Relaxed structures from a DFT study of Re on Zr's site in free-standing monolayer ZrNCl (β)

They can include metastable forms and reference structures, such as a clean host or a free molecule. Learned potentials proposed many of the starting structures, and made any amorphous part.

A slab (Cl54N54ReZr53, charge -1), relaxed in r2SCAN+rVV10:
162
Lattice="16.2167 9.3627 0 -16.2167 9.3627 0 0 0 22" pbc="T T F"
Cl -3.604 2.082 7.878
Cl -0.001 2.085 7.876
Cl 3.603 2.082 7.878
Cl -9.002 5.198 7.88
Cl -5.405 5.206 7.88
Cl -1.805 5.216 7.874
Cl 1.803 5.216 7.874
Cl 5.404 5.206 7.88
Cl 9.001 5.198 7.88
Cl -14.414 8.323 7.876
Cl -10.799 8.319 7.874
Cl -7.203 8.322 7.882
Cl -3.605 8.328 7.882
Cl -0.001 8.332 7.88
Cl 3.604 8.328 7.882
Cl 7.202 8.322 7.882
Cl 10.798 8.319 7.874
Cl 14.412 8.323 7.876
Cl -9.008 11.442 7.88
Cl -5.41 11.441 7.882
Cl -1.806 11.444 7.88
Cl 1.805 11.444 7.88
Cl 5.409 11.441 7.882
Cl 9.007 11.442 7.88
Cl -3.615 14.557 7.874
Cl -0.001 14.566 7.877
Cl 3.614 14.557 7.874
Zr -1.801 1.041 9.692
Zr 1.8 1.041 9.692
Zr -7.205 4.161 9.695
Zr -3.601 4.163 9.692
Zr -0.001 4.172 9.685
Zr 3.599 4.163 9.692
Zr 7.204 4.161 9.695
Zr -12.606 7.279 9.685
Zr -9.006 7.281 9.695
Zr -5.404 7.283 9.696
Zr -1.802 7.288 9.695
Zr 1.801 7.288 9.695
Zr 5.403 7.283 9.696
Zr 9.005 7.281 9.695
Zr 12.604 7.279 9.685
Zr -10.813 10.401 9.692
Zr -7.21 10.402 9.696
Zr -3.605 10.406 9.696
Zr -0.001 10.408 9.694
Zr 3.604 10.406 9.696
Zr 7.208 10.402 9.696
Zr 10.812 10.401 9.693
Zr -5.41 13.523 9.695
Zr -1.805 13.528 9.692
Zr 1.804 13.528 9.692
Zr 5.409 13.523 9.695
Zr -0.001 16.648 9.692
N -0.001 0.002 10.102
N -5.405 3.122 10.136
N -1.791 3.132 10.13
N 1.79 3.132 10.13
N 5.404 3.122 10.135
N -10.8 6.237 10.14
N -7.204 6.242 10.145
N -3.603 6.245 10.142
N 3.602 6.245 10.142
N 7.203 6.242 10.145
N 10.799 6.237 10.141
N -0.001 6.256 10.141
N -12.611 9.35 10.13
N 12.61 9.35 10.13
N -9.009 9.362 10.142
N -5.406 9.364 10.146
N -1.803 9.368 10.145
N 1.802 9.368 10.145
N 5.405 9.364 10.146
N 9.008 9.362 10.142
N -7.211 12.482 10.145
N -3.607 12.485 10.142
N -0.001 12.486 10.135
N 3.606 12.485 10.142
N 7.21 12.482 10.145
N -1.817 15.611 10.13
N 1.815 15.611 10.13
N -1.772 1.024 11.845
N 1.771 1.025 11.845
N -0.001 16.68 11.846
N -7.205 4.161 11.861
N -3.605 4.164 11.852
N -0.001 4.171 11.858
N 3.604 4.165 11.852
N 7.204 4.161 11.861
N -12.606 7.279 11.858
N -9.006 7.283 11.863
N -5.404 7.283 11.863
N -1.804 7.287 11.863
N 1.803 7.287 11.863
N 5.402 7.283 11.863
N 9.004 7.283 11.863
N 12.605 7.279 11.858
N -10.81 10.404 11.852
N -7.21 10.402 11.863
N -3.605 10.407 11.863
N -0.001 10.408 11.861
N 3.604 10.407 11.863
N 7.208 10.402 11.863
N 10.808 10.404 11.852
N -5.409 13.522 11.863
N -1.804 13.523 11.852
N 1.803 13.523 11.852
N 5.408 13.522 11.863
Re -0.001 0.001 12.219
Zr -5.396 3.116 12.304
Zr -1.787 3.101 12.279
Zr 1.786 3.101 12.279
Zr 5.394 3.116 12.304
Zr -10.813 6.244 12.312
Zr -7.205 6.241 12.313
Zr -3.6 6.237 12.311
Zr -0.001 6.242 12.312
Zr 3.598 6.237 12.311
Zr 7.204 6.241 12.313
Zr 10.811 6.244 12.312
Zr -12.64 9.361 12.279
Zr -9.018 9.363 12.311
Zr -5.406 9.364 12.314
Zr -1.802 9.368 12.312
Zr 1.801 9.368 12.313
Zr 5.405 9.364 12.314
Zr 9.017 9.363 12.311
Zr 12.638 9.361 12.279
Zr -7.211 12.484 12.313
Zr -3.601 12.492 12.31
Zr -0.001 12.497 12.303
Zr 3.6 12.492 12.31
Zr 7.21 12.484 12.313
Zr -1.792 15.629 12.279
Zr 1.791 15.629 12.279
Cl -0.001 1.95 14.014
Cl -14.53 8.389 14.013
Cl 14.529 8.389 14.013
Cl -3.591 2.074 14.098
Cl 3.59 2.074 14.098
Cl -9.006 5.2 14.125
Cl -5.402 5.199 14.124
Cl -1.796 5.194 14.122
Cl 1.794 5.194 14.122
Cl 5.401 5.199 14.124
Cl 9.004 5.2 14.125
Cl -10.823 8.322 14.122
Cl -7.207 8.322 14.126
Cl -3.603 8.325 14.126
Cl -0.001 8.329 14.125
Cl 3.602 8.325 14.126
Cl 7.206 8.322 14.126
Cl 10.822 8.322 14.122
Cl -9.015 11.443 14.124
Cl -5.408 11.445 14.126
Cl 5.407 11.445 14.126
Cl 9.014 11.443 14.124
Cl -1.802 11.45 14.124
Cl 1.8 11.45 14.124
Cl -3.6 14.576 14.122
Cl -0.001 14.58 14.097
Cl 3.599 14.576 14.122

A slab (Cl54N54ReZr53, charge -1, net moment 2 μB), relaxed in HSE06:
162
Lattice="16.2183 9.3637 0 -16.2183 9.3637 0 0 0 22" pbc="T T F"
Cl -3.615 2.088 7.886
Cl 0.001 2.085 7.859
Cl -9.005 5.2 7.911
Cl -5.401 5.203 7.916
Cl -1.8 5.211 7.909
Cl 1.806 5.2 7.909
Cl 5.397 5.196 7.92
Cl 8.999 5.195 7.915
Cl -14.409 8.319 7.861
Cl -10.816 8.325 7.914
Cl -7.208 8.325 7.92
Cl -3.605 8.332 7.915
Cl 0.001 8.336 7.915
Cl 3.602 8.324 7.92
Cl 7.201 8.319 7.915
Cl 10.806 8.317 7.909
Cl 14.413 8.32 7.858
Cl -12.611 11.443 7.895
Cl -9.017 11.441 7.917
Cl -5.409 11.446 7.92
Cl 5.405 11.443 7.919
Cl 9.013 11.439 7.916
Cl -1.802 11.455 7.92
Cl 1.803 11.452 7.916
Cl -3.602 14.563 7.908
Cl 0.003 14.563 7.894
Cl 3.603 14.568 7.913
Zr -1.839 1.063 9.646
Zr -7.205 4.16 9.729
Zr -3.598 4.158 9.729
Zr 0.008 4.174 9.711
Zr 3.595 4.16 9.734
Zr -12.613 7.282 9.715
Zr -9.005 7.277 9.728
Zr -5.4 7.284 9.731
Zr -1.804 7.295 9.726
Zr 1.801 7.288 9.729
Zr 5.402 7.282 9.733
Zr 8.999 7.279 9.726
Zr -14.401 10.407 9.652
Zr -10.815 10.399 9.735
Zr -7.214 10.403 9.734
Zr -3.606 10.408 9.733
Zr 0.003 10.415 9.731
Zr 3.603 10.41 9.734
Zr 7.21 10.398 9.731
Zr 10.819 10.401 9.729
Zr -9.018 13.518 9.731
Zr -5.411 13.524 9.729
Zr -1.805 13.533 9.733
Zr 1.805 13.53 9.734
Zr 5.415 13.523 9.728
Zr -3.611 16.634 9.71
Zr 0.005 16.63 9.651
N -1.775 3.123 10.133
N 12.628 9.34 10.133
N 16.2 9.372 10.05
N -5.407 3.122 10.159
N 1.796 3.084 10.153
N 5.391 3.118 10.168
N -10.812 6.242 10.158
N -7.197 6.244 10.166
N -3.598 6.238 10.164
N 3.602 6.24 10.169
N 7.198 6.231 10.169
N 10.794 6.24 10.158
N -0.007 6.258 10.158
N -12.628 9.371 10.156
N -9.015 9.357 10.17
N -5.411 9.368 10.172
N -1.798 9.379 10.168
N 1.801 9.367 10.169
N 5.4 9.365 10.172
N 9.017 9.361 10.164
N -7.212 12.485 10.17
N -3.602 12.488 10.168
N -0.004 12.499 10.167
N 3.608 12.493 10.169
N 7.213 12.475 10.166
N -1.775 15.631 10.151
N 1.792 15.613 10.155
N -1.681 0.969 11.825
N 1.69 0.994 11.843
N -0.017 16.765 11.84
N 3.591 4.148 11.876
N -7.189 4.15 11.875
N -3.581 4.169 11.87
N -0.009 4.167 11.855
N 7.195 4.159 11.88
N -12.591 7.269 11.859
N -9 7.284 11.875
N -5.406 7.282 11.879
N -1.794 7.291 11.875
N 1.8 7.299 11.876
N 5.394 7.275 11.882
N 9.007 7.272 11.875
N 12.608 7.289 11.855
N -10.845 10.385 11.877
N -7.212 10.396 11.882
N -3.603 10.418 11.881
N -0.004 10.418 11.879
N 3.609 10.41 11.882
N 7.21 10.405 11.879
N 10.817 10.382 11.87
N -5.422 13.52 11.876
N -1.797 13.541 11.875
N 5.41 13.517 11.875
N 1.804 13.563 11.877
Re -16.211 9.358 12.044
Zr -5.378 3.105 12.301
Zr -1.783 3.088 12.292
Zr 1.761 3.111 12.305
Zr -10.798 6.234 12.312
Zr -7.201 6.234 12.316
Zr -3.594 6.242 12.314
Zr 0.001 6.248 12.309
Zr 3.589 6.234 12.317
Zr 7.199 6.239 12.319
Zr 10.809 6.239 12.309
Zr -12.656 9.334 12.307
Zr -9.023 9.36 12.319
Zr -5.404 9.364 12.321
Zr -1.803 9.373 12.318
Zr 1.801 9.377 12.319
Zr 5.407 9.362 12.321
Zr 9.015 9.355 12.314
Zr 12.652 9.365 12.291
Zr -10.83 12.471 12.315
Zr -7.22 12.48 12.319
Zr -3.605 12.502 12.317
Zr 0.003 12.507 12.314
Zr 3.601 12.498 12.319
Zr 7.219 12.483 12.316
Zr -1.812 15.645 12.303
Zr 1.805 15.656 12.306
Cl -3.553 2.051 14.098
Cl 0 2.11 14.098
Cl 3.551 2.052 14.091
Cl -8.998 5.195 14.129
Cl -5.388 5.188 14.122
Cl -1.793 5.195 14.108
Cl 1.79 5.201 14.121
Cl 5.389 5.189 14.128
Cl 9.003 5.198 14.127
Cl -14.349 8.284 14.142
Cl -10.811 8.313 14.118
Cl -7.207 8.318 14.128
Cl -3.6 8.329 14.131
Cl 0 8.333 14.127
Cl 3.599 8.326 14.13
Cl 7.206 8.317 14.132
Cl 10.825 8.32 14.109
Cl 14.401 8.314 14.092
Cl -9.031 11.435 14.132
Cl -5.411 11.448 14.13
Cl 5.411 11.446 14.128
Cl 9.031 11.436 14.122
Cl -1.799 11.466 14.127
Cl 1.8 11.467 14.131
Cl -3.607 14.578 14.12
Cl -0.002 14.626 14.092
Cl 3.613 14.57 14.117

A slab (Cl54N54ReZr53, charge -1), relaxed in HSE06:
162
Lattice="16.2183 9.3637 0 -16.2183 9.3637 0 0 0 22" pbc="T T F"
Cl -3.607 2.083 7.899
Cl 0 2.088 7.901
Cl 3.606 2.082 7.9
Cl -9.001 5.197 7.896
Cl -5.407 5.207 7.896
Cl -1.805 5.222 7.889
Cl 1.805 5.222 7.889
Cl 5.406 5.207 7.896
Cl 9 5.197 7.896
Cl -14.411 8.32 7.901
Cl -10.794 8.316 7.889
Cl -7.202 8.322 7.898
Cl -3.606 8.329 7.898
Cl 0 8.334 7.896
Cl 3.606 8.329 7.898
Cl 7.202 8.322 7.898
Cl 10.793 8.316 7.889
Cl 14.411 8.32 7.901
Cl -9.006 11.443 7.896
Cl -5.41 11.44 7.898
Cl -1.806 11.442 7.896
Cl 1.806 11.442 7.896
Cl 5.41 11.44 7.898
Cl 9.006 11.443 7.896
Cl -3.62 14.553 7.889
Cl 0 14.563 7.9
Cl 3.619 14.553 7.889
Zr -1.792 1.035 9.724
Zr 1.792 1.035 9.725
Zr -7.205 4.16 9.707
Zr -3.6 4.162 9.704
Zr 0 4.171 9.698
Zr 3.6 4.162 9.704
Zr 7.205 4.16 9.707
Zr -12.607 7.279 9.698
Zr -9.007 7.28 9.707
Zr -5.404 7.283 9.708
Zr -1.801 7.287 9.707
Zr 1.801 7.287 9.707
Zr 5.403 7.283 9.709
Zr 9.007 7.28 9.707
Zr 12.606 7.279 9.698
Zr -10.814 10.4 9.704
Zr -7.21 10.402 9.708
Zr -3.605 10.406 9.709
Zr 0 10.408 9.707
Zr 3.605 10.406 9.709
Zr 7.209 10.402 9.709
Zr 10.814 10.4 9.704
Zr -5.41 13.524 9.707
Zr -1.805 13.529 9.704
Zr 1.804 13.529 9.704
Zr 5.41 13.524 9.707
Zr 0 16.658 9.724
N -0.001 0 10.127
N -5.407 3.122 10.143
N -1.793 3.14 10.136
N 1.793 3.14 10.136
N 5.407 3.122 10.143
N -10.799 6.235 10.147
N -3.603 6.246 10.148
N 3.603 6.246 10.148
N 10.799 6.235 10.147
N 0 6.258 10.147
N -12.602 9.347 10.136
N 12.602 9.347 10.136
N -9.008 9.361 10.148
N 9.007 9.361 10.148
N -3.608 12.484 10.148
N 0 12.484 10.143
N 3.608 12.484 10.148
N -1.823 15.604 10.136
N 1.823 15.605 10.136
N -7.204 6.241 10.151
N 7.204 6.241 10.151
N -5.406 9.364 10.152
N -1.803 9.368 10.151
N 1.803 9.368 10.151
N 5.406 9.364 10.152
N -7.211 12.482 10.151
N 7.211 12.482 10.151
N -1.817 1.049 11.839
N 1.818 1.05 11.84
N -3.608 4.164 11.849
N 3.608 4.164 11.849
N -10.808 10.407 11.85
N 10.808 10.407 11.849
N -1.802 13.521 11.85
N 1.802 13.521 11.85
N 0 16.629 11.839
N -7.207 4.161 11.857
N 0 4.176 11.855
N 7.207 4.161 11.857
N -12.602 7.276 11.855
N -9.006 7.284 11.859
N -5.404 7.283 11.859
N -1.805 7.286 11.859
N 1.804 7.286 11.859
N 5.404 7.283 11.859
N 9.006 7.284 11.859
N 12.601 7.276 11.855
N -7.209 10.403 11.859
N -3.605 10.406 11.859
N 0 10.405 11.857
N 3.605 10.406 11.859
N 7.209 10.403 11.859
N -5.408 13.522 11.859
N 5.408 13.522 11.859
Re 0 0 12.274
Zr -5.398 3.117 12.295
Zr -1.789 3.099 12.271
Zr 1.789 3.1 12.271
Zr 5.398 3.117 12.295
Zr -10.814 6.244 12.303
Zr -7.207 6.241 12.302
Zr -3.6 6.236 12.3
Zr 0 6.24 12.303
Zr 3.6 6.236 12.3
Zr 7.206 6.241 12.302
Zr 10.814 6.244 12.303
Zr -12.64 9.363 12.271
Zr -9.018 9.364 12.3
Zr -5.406 9.364 12.303
Zr -1.802 9.366 12.302
Zr 1.802 9.366 12.302
Zr 5.406 9.364 12.303
Zr 9.018 9.364 12.3
Zr 12.64 9.363 12.271
Zr -7.21 12.484 12.302
Zr -3.6 12.492 12.3
Zr 0 12.494 12.295
Zr 3.6 12.492 12.3
Zr 7.21 12.484 12.302
Zr -1.79 15.628 12.271
Zr 1.79 15.629 12.271
Cl 0 1.936 13.99
Cl -14.542 8.396 13.99
Cl 14.542 8.396 13.99
Cl -3.609 2.084 14.096
Cl 3.609 2.084 14.096
Cl -9.006 5.2 14.111
Cl -5.406 5.203 14.11
Cl -1.798 5.201 14.111
Cl 1.797 5.201 14.111
Cl 5.406 5.203 14.11
Cl 9.006 5.2 14.111
Cl -10.816 8.32 14.111
Cl -7.206 8.323 14.111
Cl -3.605 8.325 14.111
Cl 0 8.328 14.111
Cl 3.604 8.325 14.111
Cl 7.206 8.323 14.111
Cl 10.816 8.32 14.111
Cl -9.01 11.444 14.11
Cl -5.408 11.443 14.111
Cl -1.803 11.444 14.11
Cl 1.803 11.444 14.11
Cl 5.407 11.443 14.111
Cl 9.01 11.444 14.11
Cl -3.605 14.57 14.111
Cl 0 14.56 14.096
Cl 3.605 14.571 14.111

A slab (Cl54N54ReZr53, charge -2, net moment 1 μB), relaxed in r2SCAN+rVV10:
162
Lattice="16.2167 9.3627 0 -16.2167 9.3627 0 0 0 22" pbc="T T F"
Cl -1.805 5.244 7.846
Cl -14.384 8.305 7.848
Cl 10.773 8.304 7.846
Cl -3.643 2.104 7.858
Cl 0 2.099 7.85
Cl -8.977 5.183 7.856
Cl -5.399 5.21 7.862
Cl 1.806 5.213 7.858
Cl 5.389 5.191 7.861
Cl -10.78 8.3 7.856
Cl -7.191 8.319 7.858
Cl -3.602 8.344 7.857
Cl 3.602 8.326 7.858
Cl 7.19 8.311 7.857
Cl 14.4 8.314 7.851
Cl 0.003 8.355 7.852
Cl -12.608 11.43 7.857
Cl -9.009 11.436 7.858
Cl -5.409 11.443 7.858
Cl 1.808 11.447 7.858
Cl 5.416 11.432 7.858
Cl 9.006 11.434 7.862
Cl -1.8 11.463 7.862
Cl -7.234 14.546 7.851
Cl 3.64 14.549 7.856
Cl -3.612 14.555 7.858
Cl 0.015 14.567 7.858
Zr -14.406 10.358 9.647
Zr 0.044 16.661 9.649
Zr -1.901 1.098 9.72
Zr 3.577 4.143 9.696
Zr 7.186 4.148 9.683
Zr -7.189 4.151 9.689
Zr -3.597 4.18 9.691
Zr 0.007 4.171 9.674
Zr -12.595 7.272 9.698
Zr -8.988 7.269 9.68
Zr -5.394 7.288 9.683
Zr -1.797 7.303 9.674
Zr 1.799 7.295 9.678
Zr 5.392 7.27 9.681
Zr 8.994 7.268 9.674
Zr -10.802 10.389 9.689
Zr -7.207 10.399 9.683
Zr -3.6 10.421 9.681
Zr 0.001 10.429 9.683
Zr 3.608 10.405 9.683
Zr 7.208 10.391 9.683
Zr 10.798 10.388 9.691
Zr -5.418 13.521 9.678
Zr 1.818 13.524 9.689
Zr 5.428 13.513 9.681
Zr -1.799 13.557 9.696
Zr -3.609 16.634 9.675
N -0.113 0.067 10.048
N -5.398 3.117 10.136
N 1.791 3.097 10.126
N 5.386 3.114 10.134
N -1.794 3.194 10.113
N -10.765 6.216 10.122
N -7.183 6.233 10.131
N 3.592 6.239 10.128
N 7.187 6.226 10.125
N 10.778 6.224 10.114
N -3.595 6.263 10.129
N 0 6.279 10.114
N -12.558 9.344 10.111
N -8.992 9.347 10.13
N 8.995 9.345 10.129
N 12.554 9.32 10.113
N -5.399 9.37 10.13
N -1.798 9.389 10.125
N 1.8 9.38 10.127
N 5.402 9.354 10.13
N -7.223 12.477 10.126
N -3.607 12.496 10.128
N -0.004 12.504 10.134
N 3.626 12.477 10.13
N 7.227 12.467 10.131
N -1.787 15.626 10.126
N 1.847 15.567 10.111
N -1.962 1.133 11.817
N 0.01 4.215 11.827
N -1.802 7.311 11.841
N 1.805 7.302 11.844
N 5.397 7.277 11.849
N 8.984 7.268 11.841
Re -15.64 9.03 11.837
N -3.603 10.413 11.849
N -9.025 13.51 11.85
N -5.421 13.512 11.844
N -3.646 16.61 11.828
N 1.86 1.097 11.86
N -7.199 4.156 11.857
N -3.612 4.185 11.86
N 3.594 4.164 11.86
N -12.505 7.221 11.858
N -8.973 7.278 11.853
N -5.397 7.293 11.853
N -10.801 10.386 11.853
N -7.203 10.401 11.851
N 0.004 10.424 11.85
N 3.607 10.401 11.851
N 7.203 10.391 11.853
N 10.786 10.399 11.86
N -1.809 13.531 11.861
N 1.823 13.524 11.853
N 5.427 13.496 11.853
N -0.021 16.566 11.861
Zr -5.386 3.11 12.304
Zr -1.792 3.097 12.321
Zr 1.761 3.14 12.331
Zr -10.753 6.209 12.308
Zr -7.184 6.236 12.304
Zr -3.591 6.248 12.305
Zr 3.592 6.238 12.298
Zr 7.193 6.228 12.297
Zr 10.796 6.237 12.289
Zr -0.003 6.257 12.289
Zr -12.634 9.289 12.296
Zr 9.011 9.349 12.305
Zr -9.009 9.358 12.3
Zr -5.4 9.369 12.301
Zr -1.797 9.382 12.297
Zr 1.8 9.376 12.297
Zr 5.403 9.356 12.301
Zr 12.639 9.366 12.322
Zr -10.835 12.46 12.301
Zr -7.219 12.479 12.297
Zr -3.606 12.496 12.298
Zr 0.009 12.517 12.302
Zr 3.608 12.487 12.3
Zr 7.224 12.467 12.304
Zr -1.838 15.631 12.331
Zr 1.855 15.661 12.296
Cl -0.009 2.275 14.131
Cl -8.982 5.186 14.135
Cl -5.407 5.219 14.128
Cl 5.401 5.199 14.119
Cl -1.81 5.269 14.118
Cl 1.813 5.253 14.121
Cl 14.242 8.233 14.131
Cl -10.792 8.309 14.124
Cl -7.195 8.326 14.125
Cl -3.601 8.344 14.12
Cl 0.002 8.348 14.116
Cl 3.604 8.329 14.12
Cl 7.19 8.309 14.12
Cl 10.748 8.296 14.118
Cl -14.463 8.35 14.112
Cl -12.599 11.433 14.123
Cl -9.005 11.437 14.122
Cl -5.41 11.44 14.119
Cl -1.802 11.448 14.119
Cl 1.81 11.443 14.122
Cl 5.409 11.431 14.125
Cl 8.994 11.437 14.128
Cl -7.228 14.55 14.116
Cl -3.643 14.529 14.121
Cl 0.016 14.558 14.123
Cl 3.625 14.555 14.124
Cl -3.65 2.107 14.154

A slab (Cl54N54ReZr53, charge -2, net moment 1 μB), relaxed in r2SCAN+rVV10:
162
Lattice="16.2167 9.3627 0 -16.2167 9.3627 0 0 0 22" pbc="T T F"
Cl 0 2.089 7.84
Cl -14.406 8.318 7.842
Cl 14.407 8.318 7.842
Cl -3.612 2.085 7.871
Cl 3.609 2.083 7.874
Cl -9.001 5.197 7.895
Cl -5.399 5.201 7.898
Cl -1.802 5.208 7.89
Cl 1.803 5.206 7.89
Cl 5.397 5.199 7.9
Cl 9 5.196 7.896
Cl -10.807 8.321 7.893
Cl -7.204 8.323 7.9
Cl -3.603 8.329 7.899
Cl 0 8.336 7.897
Cl 3.602 8.327 7.9
Cl 7.202 8.321 7.899
Cl 10.805 8.319 7.892
Cl -9.015 11.439 7.899
Cl -5.407 11.444 7.902
Cl 5.406 11.443 7.902
Cl 9.013 11.439 7.898
Cl -1.802 11.454 7.901
Cl 1.802 11.453 7.901
Cl -3.603 14.563 7.893
Cl 0 14.564 7.879
Cl 3.604 14.564 7.894
Zr -1.832 1.056 9.641
Zr -14.39 10.414 9.646
Zr -7.203 4.158 9.726
Zr -3.597 4.159 9.727
Zr 0.002 4.175 9.708
Zr 3.595 4.16 9.729
Zr 7.201 4.156 9.727
Zr -12.606 7.276 9.712
Zr -9.001 7.277 9.725
Zr -5.4 7.284 9.729
Zr -1.803 7.293 9.724
Zr 1.802 7.291 9.725
Zr 5.4 7.283 9.73
Zr 8.999 7.278 9.724
Zr -10.815 10.399 9.73
Zr -7.212 10.401 9.73
Zr -3.604 10.409 9.731
Zr 0.001 10.415 9.729
Zr 3.602 10.409 9.731
Zr 7.21 10.399 9.729
Zr 10.815 10.4 9.728
Zr -5.412 13.522 9.726
Zr -1.805 13.534 9.733
Zr 1.805 13.533 9.733
Zr 5.413 13.522 9.726
Zr -3.612 16.637 9.71
Zr 0.001 16.627 9.652
N -0.003 0.008 10.036
N -1.782 3.109 10.137
N 1.784 3.1 10.143
N -12.626 9.356 10.145
N 12.626 9.351 10.139
N -5.401 3.122 10.159
N 5.396 3.12 10.161
N -10.801 6.239 10.157
N -7.195 6.239 10.165
N -3.6 6.238 10.163
N 3.601 6.238 10.165
N 7.196 6.235 10.166
N 10.797 6.24 10.157
N -0.002 6.26 10.156
N -9.015 9.358 10.165
N -5.406 9.367 10.17
N -1.798 9.374 10.167
N 1.799 9.371 10.167
N 5.403 9.366 10.17
N 9.016 9.359 10.164
N -7.212 12.48 10.166
N -3.604 12.489 10.167
N -0.002 12.499 10.165
N 3.605 12.49 10.167
N 7.212 12.477 10.165
N -1.786 15.628 10.151
N 1.791 15.623 10.152
N -1.693 0.981 11.841
N 1.693 0.982 11.849
N -7.19 4.154 11.889
N -3.586 4.161 11.884
N -0.003 4.165 11.87
N 3.587 4.156 11.886
N 7.191 4.156 11.891
N -12.594 7.276 11.873
N -9.001 7.28 11.889
N -5.401 7.279 11.893
N -1.796 7.294 11.889
N 1.797 7.296 11.889
N 5.397 7.277 11.894
N 9.003 7.277 11.889
N 12.599 7.281 11.872
N -10.831 10.385 11.887
N -7.21 10.399 11.894
N -3.606 10.415 11.895
N -0.001 10.418 11.893
N 3.607 10.413 11.896
N 7.209 10.401 11.894
N 10.825 10.384 11.885
N -5.418 13.517 11.89
N -1.801 13.549 11.89
N 5.414 13.515 11.889
N 1.802 13.553 11.89
N -0.001 16.771 11.86
Re -0.001 0.005 12.041
Zr -5.383 3.107 12.32
Zr -1.777 3.096 12.307
Zr 1.771 3.099 12.31
Zr 5.384 3.107 12.323
Zr -10.801 6.236 12.325
Zr -7.2 6.236 12.331
Zr -3.592 6.239 12.329
Zr 0 6.247 12.322
Zr 3.59 6.237 12.33
Zr 7.199 6.237 12.332
Zr 10.804 6.237 12.324
Zr -12.651 9.345 12.315
Zr -9.019 9.358 12.331
Zr -5.404 9.363 12.335
Zr -1.802 9.374 12.333
Zr 1.801 9.375 12.333
Zr 5.405 9.362 12.335
Zr 9.017 9.357 12.329
Zr 12.65 9.353 12.31
Zr -7.219 12.48 12.332
Zr -3.603 12.5 12.332
Zr 0.001 12.509 12.328
Zr 3.602 12.499 12.332
Zr 7.219 12.481 12.331
Zr -1.806 15.648 12.318
Zr 1.806 15.651 12.319
Cl -3.556 2.054 14.122
Cl -0.001 2.084 14.113
Cl 3.554 2.054 14.121
Cl -1.791 5.194 14.141
Cl 1.79 5.195 14.144
Cl -10.811 8.316 14.144
Cl 10.816 8.318 14.142
Cl 14.382 8.307 14.136
Cl -3.609 14.574 14.148
Cl -0.001 14.624 14.121
Cl 3.611 14.57 14.148
Cl -8.998 5.196 14.158
Cl -5.388 5.189 14.153
Cl 5.388 5.189 14.155
Cl 8.999 5.197 14.157
Cl -14.362 8.294 14.153
Cl -7.205 8.318 14.159
Cl -3.599 8.326 14.16
Cl 0 8.331 14.156
Cl 3.598 8.326 14.16
Cl 7.205 8.317 14.159
Cl -9.029 11.436 14.157
Cl -5.411 11.446 14.159
Cl 5.411 11.445 14.159
Cl 9.029 11.435 14.154
Cl -1.8 11.465 14.158
Cl 1.799 11.465 14.159
